Relaxed crystal structures

Sn5Se6 (C2/m), relaxed in vdW-DF-cx:
{"group": "C2/m", "cell": {"a": 7.101, "b": 12.346, "c": 7.166, "beta": 109.31}, "sites": [["Sn", "2a", 0, 0, 0], ["Sn", "4g", 0, 0.3312, 0], ["Sn", "4h", 0, 0.1633, 0.5], ["Se", "4i", 0.2467, 0, 0.742], ["Se", "8j", 0.2484, 0.1677, 0.2496]]}

SbS (P-3m1), relaxed in vdW-DF-cx:
{"group": "P-3m1", "cell": {"a": 3.966, "c": 21.89}, "sites": [["Sb", "2c", 0, 0, 0.1225], ["Sb", "2d", "1/3", "2/3", 0.2826], ["Sb", "2d", "1/3", "2/3", 0.5386], ["S", "2c", 0, 0, 0.3483], ["S", "2d", "1/3", "2/3", 0.0589], ["S", "2d", "1/3", "2/3", 0.7964]]}

SbS (P21/c), relaxed in vdW-DF-cx:
{"group": "P2_1/c", "cell": {"a": 4.683, "b": 5.553, "c": 8.758, "beta": 102.85}, "sites": [["Sb", "4e", 0.8245, 0.9268, 0.1085], ["S", "4e", 0.7472, 0.3632, 0.1727]]}

BaSe3 (P-421m), relaxed in vdW-DF-cx:
{"group": "P-42_1m", "cell": {"a": 7.243, "c": 4.144}, "sites": [["Ba", "2a", 0, 0, 0], ["Se", "2c", 0, 0.5, 0.1588], ["Se", "4e", 0.1939, 0.6939, 0.4927]]}

Ge2Se3 (P-31m), relaxed in vdW-DF-cx:
{"group": "P-31m", "cell": {"a": 6.498, "c": 7.38}, "sites": [["Ge", "4h", "1/3", "2/3", 0.1664], ["Se", "6k", 0.3159, 0, 0.2859]]}

Rb2Te2 (Pbam), relaxed in vdW-DF-cx:
{"group": "Pbam", "cell": {"a": 5.719, "b": 10.957, "c": 4.858}, "sites": [["Rb", "4g", 0.1724, 0.1338, 0], ["Te", "4h", 0.1464, 0.3938, 0.5]]}

Rb2Te2 (P63/mmc), relaxed in vdW-DF-cx:
{"group": "P6_3/mmc", "cell": {"a": 5.783, "c": 6.217}, "sites": [["Rb", "2c", "1/3", "2/3", 0.25], ["Te", "2a", 0, 0, 0]]}

Sn5Se6 (R-3m), relaxed in vdW-DF-cx:
{"group": "R-3m", "cell": {"a": 4.1, "c": 59.39}, "sites": [["Sn", "3a", 0, 0, 0], ["Sn", "6c", 0, 0, 0.7268], ["Sn", "6c", 0, 0, 0.4547], ["Se", "6c", 0, 0, 0.3623], ["Se", "6c", 0, 0, 0.0873], ["Se", "6c", 0, 0, 0.8125]]}
